Relaxed structures from a DFT study of NH2NH adsorbed on Ru(0001) precovered with 1.9 acac per nm²

They can include metastable forms and reference structures, such as a clean host or a free molecule. Learned potentials proposed many of the starting structures, and made any amorphous part.

A slab (C15H24N2O6Ru100), relaxed in rev-vdW-DF2 with the first 50 atoms held:
147
Lattice="13.5531 0 0 -6.7765 11.7373 0 0 0 25" pbc="T T F"
Ru 0 1.565 6
Ru 2.711 1.565 6
Ru 5.421 1.565 6
Ru 8.132 1.565 6
Ru 10.842 1.565 6
Ru -1.355 3.912 6
Ru 1.355 3.912 6
Ru 4.066 3.912 6
Ru 6.777 3.912 6
Ru 9.487 3.912 6
Ru -2.711 6.26 6
Ru 0 6.26 6
Ru 2.711 6.26 6
Ru 5.421 6.26 6
Ru 8.132 6.26 6
Ru -4.066 8.607 6
Ru -1.355 8.607 6
Ru 1.355 8.607 6
Ru 4.066 8.607 6
Ru 6.776 8.607 6
Ru -5.421 10.955 6
Ru -2.711 10.955 6
Ru 0 10.955 6
Ru 2.711 10.955 6
Ru 5.421 10.955 6
Ru 1.355 0.782 8.138
Ru 4.066 0.782 8.138
Ru 6.777 0.782 8.138
Ru 9.487 0.782 8.138
Ru 12.198 0.782 8.138
Ru 0 3.13 8.138
Ru 2.711 3.13 8.138
Ru 5.421 3.13 8.138
Ru 8.132 3.13 8.138
Ru 10.843 3.13 8.138
Ru -1.355 5.477 8.138
Ru 1.355 5.477 8.138
Ru 4.066 5.477 8.138
Ru 6.777 5.477 8.138
Ru 9.487 5.477 8.138
Ru -2.711 7.825 8.138
Ru 0 7.825 8.138
Ru 2.711 7.825 8.138
Ru 5.421 7.825 8.138
Ru 8.132 7.825 8.138
Ru -4.066 10.172 8.138
Ru -1.355 10.172 8.138
Ru 1.355 10.172 8.138
Ru 4.066 10.172 8.138
Ru 6.777 10.172 8.138
Ru 9.487 3.912 10.246
Ru -2.718 6.25 10.247
Ru -4.079 8.631 10.245
Ru 0.001 1.565 10.285
Ru 2.705 1.56 10.281
Ru 5.423 1.554 10.268
Ru 8.137 1.565 10.267
Ru 10.829 1.571 10.279
Ru -1.351 3.903 10.3
Ru 1.367 3.915 10.274
Ru 4.069 3.917 10.253
Ru 6.777 3.916 10.257
Ru 0.003 6.249 10.27
Ru 2.715 6.246 10.268
Ru 5.417 6.268 10.274
Ru 8.124 6.254 10.255
Ru -1.354 8.617 10.254
Ru 1.369 8.613 10.278
Ru 4.066 8.595 10.281
Ru 6.768 8.613 10.253
Ru -5.431 10.966 10.28
Ru -2.708 10.958 10.27
Ru -0.019 10.955 10.291
Ru 2.703 10.963 10.283
Ru 5.419 10.969 10.283
Ru 1.311 0.773 12.331
Ru 4.102 0.817 12.322
Ru 5.426 3.137 12.303
Ru 6.793 5.45 12.319
Ru 9.461 5.482 12.304
Ru -2.737 7.813 12.291
Ru -0.03 7.79 12.31
Ru 8.142 7.803 12.327
Ru 1.359 10.121 12.316
Ru 4.008 10.123 12.309
Ru 6.812 0.784 12.351
Ru 12.169 0.792 12.374
Ru 2.774 3.072 12.417
Ru 0.047 3.162 12.356
Ru 8.111 3.184 12.403
Ru 10.839 3.184 12.4
Ru -1.391 5.542 12.366
Ru 1.307 5.48 12.437
Ru 4.148 5.466 12.417
Ru 2.688 7.822 12.381
Ru 5.462 7.862 12.38
Ru -4.05 10.198 12.354
Ru -1.374 10.155 12.446
Ru 6.74 10.176 12.362
Ru 9.483 0.698 12.464
O 2.201 6.577 14.05
N 6.349 8.936 14.013
O 8.063 0.948 14.089
O 10.861 0.972 14.087
O 0.828 4.177 14.079
O -0.911 6.928 14.052
C -2.017 7.773 14.31
C 8.13 2.31 14.373
C 10.764 2.333 14.38
C 2.041 3.558 14.377
C 3.234 4.391 14.45
C 3.343 5.845 14.372
N 7.595 8.283 14.36
O -3.774 10.169 14.407
C 9.438 2.939 14.451
C -1.564 9.182 14.491
C -2.448 10.291 14.594
H 8.284 8.944 14.766
H 5.858 9.284 14.848
H 4.361 0.698 14.863
H 1.258 1.641 15.036
H 6.076 2.48 15.012
H 4.064 3.924 14.987
H 9.433 3.901 14.972
H 7.436 7.466 14.965
H -0.574 9.307 14.953
H -3.312 6.228 15.11
H -0.799 2.396 15.181
H 4.338 7.568 15.184
C 1.908 2.454 15.403
C 7.081 2.762 15.367
C 11.76 2.783 15.424
C 4.172 6.514 15.446
C -2.879 7.195 15.415
C -2.024 11.523 15.353
H -0.932 11.607 15.424
H -1.73 3.879 15.473
H 7.113 3.853 15.495
H 2.887 2.022 15.64
H 5.144 6.011 15.557
H -3.688 7.887 15.684
H 7.255 2.276 16.345
H 1.467 2.864 16.33
H -2.255 7.031 16.314
H 11.459 2.391 16.413
H 3.634 6.471 16.41
H -2.463 11.481 16.367

A slab (C15H24N2O6Ru100), relaxed in rev-vdW-DF2 with the first 50 atoms held:
147
Lattice="13.5531 0 0 -6.7765 11.7373 0 0 0 25" pbc="T T F"
Ru 0 1.565 6
Ru 2.711 1.565 6
Ru 5.421 1.565 6
Ru 8.132 1.565 6
Ru 10.842 1.565 6
Ru -1.355 3.912 6
Ru 1.355 3.912 6
Ru 4.066 3.912 6
Ru 6.777 3.912 6
Ru 9.487 3.912 6
Ru -2.711 6.26 6
Ru 0 6.26 6
Ru 2.711 6.26 6
Ru 5.421 6.26 6
Ru 8.132 6.26 6
Ru -4.066 8.607 6
Ru -1.355 8.607 6
Ru 1.355 8.607 6
Ru 4.066 8.607 6
Ru 6.776 8.607 6
Ru -5.421 10.955 6
Ru -2.711 10.955 6
Ru 0 10.955 6
Ru 2.711 10.955 6
Ru 5.421 10.955 6
Ru 1.355 0.782 8.138
Ru 4.066 0.782 8.138
Ru 6.777 0.782 8.138
Ru 9.487 0.782 8.138
Ru 12.198 0.782 8.138
Ru 0 3.13 8.138
Ru 2.711 3.13 8.138
Ru 5.421 3.13 8.138
Ru 8.132 3.13 8.138
Ru 10.843 3.13 8.138
Ru -1.355 5.477 8.138
Ru 1.355 5.477 8.138
Ru 4.066 5.477 8.138
Ru 6.777 5.477 8.138
Ru 9.487 5.477 8.138
Ru -2.711 7.825 8.138
Ru 0 7.825 8.138
Ru 2.711 7.825 8.138
Ru 5.421 7.825 8.138
Ru 8.132 7.825 8.138
Ru -4.066 10.172 8.138
Ru -1.355 10.172 8.138
Ru 1.355 10.172 8.138
Ru 4.066 10.172 8.138
Ru 6.777 10.172 8.138
Ru 2.715 6.256 10.236
Ru 6.775 8.603 10.246
Ru -0.008 1.567 10.273
Ru 2.709 1.565 10.278
Ru 5.41 1.562 10.283
Ru 8.134 1.572 10.286
Ru 10.835 1.572 10.284
Ru -1.363 3.917 10.287
Ru 1.356 3.914 10.271
Ru 4.067 3.906 10.264
Ru 6.779 3.906 10.271
Ru 9.487 3.907 10.288
Ru -2.698 6.255 10.286
Ru 0.009 6.261 10.269
Ru 5.429 6.266 10.266
Ru 8.13 6.257 10.274
Ru -4.066 8.614 10.276
Ru -1.352 8.608 10.288
Ru 1.358 8.596 10.264
Ru 4.072 8.605 10.274
Ru 0.004 10.95 10.283
Ru -5.428 10.957 10.272
Ru -2.715 10.969 10.27
Ru 2.698 10.958 10.272
Ru 5.421 10.964 10.264
Ru 1.302 0.822 12.324
Ru 12.236 0.774 12.314
Ru 0.028 3.108 12.317
Ru 2.721 3.163 12.329
Ru 5.387 3.179 12.32
Ru 4.108 5.469 12.313
Ru 6.74 5.465 12.311
Ru -2.736 7.82 12.303
Ru 8.147 7.81 12.348
Ru 1.351 10.098 12.338
Ru -4.073 10.177 12.348
Ru -1.376 10.174 12.335
Ru 4.051 10.191 12.291
Ru 9.494 0.749 12.355
Ru 4.034 0.816 12.401
Ru 6.783 0.798 12.356
Ru 10.88 3.125 12.428
Ru 8.11 3.15 12.354
Ru 1.41 5.436 12.394
Ru -1.302 5.523 12.354
Ru 9.499 5.512 12.351
Ru 2.766 7.8 12.376
Ru 5.44 7.85 12.396
Ru 6.725 10.166 12.355
Ru -0.046 7.841 12.476
N 6.318 8.917 14.014
H 7.462 0.728 14.119
O -0.513 6.493 14.113
O 0.895 8.921 14.076
H 9.148 5.942 14.26
O 8.325 3.255 14.409
C 0.722 5.889 14.373
C 2.035 8.176 14.36
N 7.561 8.268 14.384
O -1.353 10.34 14.37
O 9.724 0.733 14.481
C 9.543 3.748 14.478
C 1.909 6.729 14.46
O -4.098 10.337 14.46
C -1.432 11.643 14.461
C 4.068 0.573 14.605
C 10.717 2.919 14.663
C -3.954 11.608 14.708
H 0.734 0.387 14.829
H 8.218 8.953 14.806
H 5.8 9.232 14.845
C 6.582 0.653 14.867
C 10.656 1.504 14.898
C 9.652 5.181 14.945
H 4.084 1.577 15.034
H -0.036 3.956 14.974
H 2.755 6.248 14.959
H 7.384 7.459 14.993
H 3.183 9.887 15.011
H 11.563 3.424 15.129
H -2.874 5.511 15.142
H 6.391 1.671 15.226
C 1.668 0.548 15.397
C 0.625 4.747 15.363
C 2.939 8.868 15.357
H 5.281 11.685 15.363
H 1.827 1.625 15.534
H 1.615 4.301 15.535
H 3.865 8.292 15.499
H 7.112 0.054 15.628
C 11.674 0.876 15.815
H 9.033 5.277 15.857
H 12.508 1.55 16.047
H 0.22 5.115 16.325
H 2.421 8.954 16.331
H 1.54 0.065 16.384
H 11.161 0.604 16.753

A slab (C15H24N2O6Ru100), relaxed in rev-vdW-DF2 with the first 50 atoms held:
147
Lattice="13.5531 0 0 -6.7765 11.7373 0 0 0 25" pbc="T T F"
Ru 0 1.565 6
Ru 2.711 1.565 6
Ru 5.421 1.565 6
Ru 8.132 1.565 6
Ru 10.842 1.565 6
Ru -1.355 3.912 6
Ru 1.355 3.912 6
Ru 4.066 3.912 6
Ru 6.777 3.912 6
Ru 9.487 3.912 6
Ru -2.711 6.26 6
Ru 0 6.26 6
Ru 2.711 6.26 6
Ru 5.421 6.26 6
Ru 8.132 6.26 6
Ru -4.066 8.607 6
Ru -1.355 8.607 6
Ru 1.355 8.607 6
Ru 4.066 8.607 6
Ru 6.776 8.607 6
Ru -5.421 10.955 6
Ru -2.711 10.955 6
Ru 0 10.955 6
Ru 2.711 10.955 6
Ru 5.421 10.955 6
Ru 1.355 0.782 8.138
Ru 4.066 0.782 8.138
Ru 6.777 0.782 8.138
Ru 9.487 0.782 8.138
Ru 12.198 0.782 8.138
Ru 0 3.13 8.138
Ru 2.711 3.13 8.138
Ru 5.421 3.13 8.138
Ru 8.132 3.13 8.138
Ru 10.843 3.13 8.138
Ru -1.355 5.477 8.138
Ru 1.355 5.477 8.138
Ru 4.066 5.477 8.138
Ru 6.777 5.477 8.138
Ru 9.487 5.477 8.138
Ru -2.711 7.825 8.138
Ru 0 7.825 8.138
Ru 2.711 7.825 8.138
Ru 5.421 7.825 8.138
Ru 8.132 7.825 8.138
Ru -4.066 10.172 8.138
Ru -1.355 10.172 8.138
Ru 1.355 10.172 8.138
Ru 4.066 10.172 8.138
Ru 6.777 10.172 8.138
Ru 2.715 6.256 10.236
Ru 6.775 8.603 10.246
Ru -0.008 1.567 10.273
Ru 2.709 1.565 10.277
Ru 5.41 1.562 10.282
Ru 8.134 1.572 10.286
Ru 10.834 1.572 10.284
Ru -1.363 3.917 10.287
Ru 1.356 3.914 10.271
Ru 4.067 3.906 10.264
Ru 6.779 3.906 10.271
Ru 9.487 3.907 10.288
Ru -2.699 6.255 10.286
Ru 0.008 6.261 10.269
Ru 5.428 6.266 10.266
Ru 8.129 6.257 10.273
Ru -4.067 8.614 10.276
Ru -1.352 8.608 10.288
Ru 1.358 8.597 10.264
Ru 4.072 8.605 10.274
Ru 0.004 10.95 10.283
Ru -5.429 10.957 10.271
Ru -2.715 10.969 10.27
Ru 2.698 10.958 10.272
Ru 5.421 10.964 10.265
Ru 1.302 0.821 12.324
Ru 12.236 0.774 12.315
Ru 0.028 3.107 12.318
Ru 2.721 3.162 12.329
Ru 5.387 3.179 12.32
Ru 4.107 5.469 12.313
Ru 6.739 5.465 12.311
Ru -2.736 7.82 12.303
Ru 8.147 7.81 12.348
Ru 1.351 10.099 12.338
Ru -4.074 10.177 12.347
Ru -1.377 10.175 12.335
Ru 4.051 10.191 12.291
Ru 9.493 0.75 12.355
Ru 4.033 0.816 12.4
Ru 6.782 0.799 12.355
Ru 10.88 3.125 12.428
Ru 8.11 3.15 12.354
Ru 1.41 5.436 12.394
Ru -1.302 5.523 12.354
Ru 9.499 5.512 12.351
Ru 2.765 7.8 12.377
Ru 5.44 7.85 12.395
Ru 6.725 10.166 12.355
Ru -0.047 7.842 12.475
N 6.317 8.916 14.013
H 7.455 0.728 14.123
O -0.514 6.493 14.113
O 0.893 8.922 14.076
H 9.151 5.943 14.26
O 8.324 3.257 14.409
C 0.722 5.89 14.373
C 2.033 8.177 14.36
N 7.56 8.266 14.384
O -1.355 10.345 14.371
O 9.718 0.733 14.482
C 9.543 3.748 14.476
C 1.908 6.73 14.46
O -4.099 10.333 14.461
C -1.44 11.648 14.461
C 4.058 0.573 14.605
C 10.715 2.917 14.663
C -3.962 11.603 14.711
H 8.217 8.95 14.807
H 5.799 9.23 14.844
H 0.722 0.344 14.867
C 6.571 0.663 14.868
C 10.649 1.502 14.902
C 9.653 5.181 14.944
H 4.071 1.578 15.033
H -0.037 3.956 14.973
H 2.754 6.249 14.96
H 7.382 7.457 14.992
H 3.181 9.888 15.012
H 11.562 3.421 15.13
H -2.873 5.509 15.141
H 6.378 1.684 15.215
C 1.663 0.535 15.412
C 0.625 4.747 15.362
C 2.937 8.87 15.358
H 5.26 11.676 15.381
H 1.804 1.617 15.525
H 1.614 4.3 15.534
H 3.863 8.294 15.499
H 7.097 0.071 15.637
C 11.662 0.874 15.824
H 9.034 5.276 15.856
H 12.501 1.543 16.05
H 0.22 5.114 16.324
H 2.418 8.955 16.331
H 1.567 0.07 16.412
H 11.146 0.616 16.765

A slab (C15H24N2O6Ru100), relaxed in rev-vdW-DF2 with the first 50 atoms held:
147
Lattice="13.5531 0 0 -6.7765 11.7373 0 0 0 25" pbc="T T F"
Ru 0 1.565 6
Ru 2.711 1.565 6
Ru 5.421 1.565 6
Ru 8.132 1.565 6
Ru 10.842 1.565 6
Ru -1.355 3.912 6
Ru 1.355 3.912 6
Ru 4.066 3.912 6
Ru 6.777 3.912 6
Ru 9.487 3.912 6
Ru -2.711 6.26 6
Ru 0 6.26 6
Ru 2.711 6.26 6
Ru 5.421 6.26 6
Ru 8.132 6.26 6
Ru -4.066 8.607 6
Ru -1.355 8.607 6
Ru 1.355 8.607 6
Ru 4.066 8.607 6
Ru 6.776 8.607 6
Ru -5.421 10.955 6
Ru -2.711 10.955 6
Ru 0 10.955 6
Ru 2.711 10.955 6
Ru 5.421 10.955 6
Ru 1.355 0.782 8.138
Ru 4.066 0.782 8.138
Ru 6.777 0.782 8.138
Ru 9.487 0.782 8.138
Ru 12.198 0.782 8.138
Ru 0 3.13 8.138
Ru 2.711 3.13 8.138
Ru 5.421 3.13 8.138
Ru 8.132 3.13 8.138
Ru 10.843 3.13 8.138
Ru -1.355 5.477 8.138
Ru 1.355 5.477 8.138
Ru 4.066 5.477 8.138
Ru 6.777 5.477 8.138
Ru 9.487 5.477 8.138
Ru -2.711 7.825 8.138
Ru 0 7.825 8.138
Ru 2.711 7.825 8.138
Ru 5.421 7.825 8.138
Ru 8.132 7.825 8.138
Ru -4.066 10.172 8.138
Ru -1.355 10.172 8.138
Ru 1.355 10.172 8.138
Ru 4.066 10.172 8.138
Ru 6.777 10.172 8.138
Ru 4.047 3.91 10.248
Ru 1.346 8.613 10.231
Ru -0.001 1.559 10.274
Ru 2.714 1.574 10.281
Ru 5.417 1.559 10.252
Ru 8.13 1.572 10.27
Ru 10.841 1.554 10.257
Ru -1.349 3.918 10.256
Ru 1.351 3.932 10.298
Ru 6.784 3.923 10.252
Ru 9.475 3.928 10.272
Ru -2.718 6.253 10.271
Ru -0.012 6.258 10.309
Ru 2.703 6.253 10.275
Ru 5.413 6.261 10.266
Ru 8.132 6.266 10.281
Ru -4.057 8.611 10.276
Ru -1.367 8.613 10.28
Ru 4.079 8.612 10.275
Ru 6.778 8.615 10.259
Ru -0.01 10.944 10.254
Ru 2.698 10.942 10.277
Ru -5.425 10.953 10.268
Ru -2.711 10.973 10.283
Ru 5.425 10.956 10.31
Ru 1.362 0.712 12.318
Ru 6.822 0.801 12.324
Ru 9.499 0.785 12.305
Ru -0.016 3.074 12.327
Ru 10.839 3.108 12.299
Ru 5.431 3.153 12.307
Ru 4.124 5.495 12.315
Ru 6.756 5.468 12.308
Ru 2.738 7.788 12.349
Ru -2.693 7.859 12.324
Ru -0.027 7.877 12.336
Ru -4.029 10.177 12.326
Ru -1.381 10.172 12.326
Ru 4.061 0.799 12.443
Ru 12.233 0.845 12.392
Ru 2.722 3.135 12.359
Ru 8.091 3.081 12.38
Ru -1.381 5.473 12.424
Ru 1.366 5.524 12.398
Ru 9.483 5.477 12.389
Ru 5.454 7.841 12.367
Ru 8.156 7.836 12.35
Ru 1.358 10.171 12.371
Ru 4.006 10.172 12.374
Ru 6.777 10.157 12.398
N 6.288 8.88 14.008
O 7.065 1.966 14.086
O -0.892 2.256 14.092
C 1.645 8.445 14.167
C 5.786 2.525 14.321
C 11.545 3.097 14.32
H 0.54 8.301 14.35
O 2.869 2.946 14.385
O 9.784 5.494 14.419
O 1.661 6.039 14.357
C 2.373 7.182 14.445
N 7.496 8.184 14.404
C 2.106 9.845 14.43
O 3.44 10.098 14.365
C 4.757 1.455 14.493
C -1.563 4.51 14.486
C 3.364 1.735 14.614
C -2.456 5.609 14.626
H 5.724 9.203 14.807
H 1.438 0.787 14.936
H -0.561 4.644 14.919
H 7.29 7.318 14.922
H 5.109 0.532 14.976
H -2.441 7.75 14.99
H 8.12 8.793 14.95
H 10.351 1.483 15.114
H 6.594 4.356 15.134
H 4.199 6.367 15.258
C 2.45 0.812 15.383
C 10.603 2.527 15.36
H 9.678 3.117 15.411
C 5.832 3.6 15.386
C -2.04 6.818 15.428
H -3.926 11.528 15.442
H 1.51 11.711 15.361
H 4.85 4.086 15.476
H -0.948 6.896 15.509
C 3.462 7.152 15.488
H 0.292 10.414 15.472
C 1.372 10.629 15.496
H 3.966 8.123 15.559
H 2.332 1.222 16.402
H 11.093 2.538 16.352
H 6.098 3.148 16.361
H -2.468 6.716 16.443
H 3 6.911 16.462
H 1.766 10.345 16.491
